Relaxed structures: LiMgFeO3

A uniaxial stress strained LiMgFeO3 along [001]. Positive strain is tensile. Indices refer to the conventional cell of the ordered crystal (Imm2). The atoms and the rest of the lattice relaxed, so that the only stress is the imposed one.

LiMgFeO3 (Imm2), -1.5% uniaxial strain along [001], spin-polarized, relaxed in r2SCAN (VASP):
{"group": "C2", "cell": {"a": 5.048, "b": 8.787, "c": 2.96, "beta": 125.88}, "sites": [["Fe", "2b", 0, 0.3426, 0.5], ["Li", "2b", 0, 0.0024, 0.5], ["Mg", "2b", 0, 0.6691, 0.5], ["O", "2a", 0, 0.1862, 0], ["O", "2a", 0, 0.5027, 0], ["O", "2a", 0, 0.833, 0]]}

LiMgFeO3 (Imm2), -0.75% uniaxial strain along [001], spin-polarized, relaxed in r2SCAN (VASP):
{"group": "C2", "cell": {"a": 5.04, "b": 8.854, "c": 2.957, "beta": 125.91}, "sites": [["Fe", "2a", 0, 0.3427, 0], ["Li", "2a", 0, 0.0026, 0], ["Mg", "2a", 0, 0.6689, 0], ["O", "2b", 0, 0.1867, 0.5], ["O", "2b", 0, 0.5026, 0.5], ["O", "2b", 0, 0.8325, 0.5]]}

LiMgFeO3 (Imm2), +0.75% uniaxial strain along [001], spin-polarized, relaxed in r2SCAN (VASP):
{"group": "Imm2", "cell": {"a": 2.953, "b": 4.068, "c": 8.988}, "sites": [["Fe", "2a", 0, 0, 0.3432], ["Li", "2a", 0, 0, 0.0002], ["Mg", "2a", 0, 0, 0.6686], ["O", "2b", 0, 0.5, 0.0028], ["O", "2b", 0, 0.5, 0.3323], ["O", "2b", 0, 0.5, 0.6889]]}

LiMgFeO3 (Imm2), +1.5% uniaxial strain along [001], spin-polarized, relaxed in r2SCAN (VASP):
{"group": "Imm2", "cell": {"a": 2.952, "b": 4.061, "c": 9.055}, "sites": [["Fe", "2a", 0, 0, 0.3435], ["Li", "2a", 0, 0, 0.9991], ["Mg", "2a", 0, 0, 0.6683], ["O", "2b", 0, 0.5, 0.0029], ["O", "2b", 0, 0.5, 0.3321], ["O", "2b", 0, 0.5, 0.69]]}

LiMgFeO3 (Imm2), +1.5% uniaxial strain along [001], other dimensions held, spin-polarized, relaxed in r2SCAN (VASP):
{"group": "C2", "cell": {"a": 5.034, "b": 9.055, "c": 5.033, "beta": 108.09}, "sites": [["Fe", "2a", 0, 0.3433, 0], ["Fe", "2b", 0, 0.8433, 0.5], ["Li", "2a", 0, 0.9995, 0], ["Li", "2b", 0, 0.5, 0.5], ["Mg", "2a", 0, 0.6683, 0], ["Mg", "2b", 0, 0.1684, 0.5], ["O", "4c", 0.25, 0.69, 0.75], ["O", "4c", 0.25, 0.0027, 0.75], ["O", "4c", 0.25, 0.8318, 0.25]]}
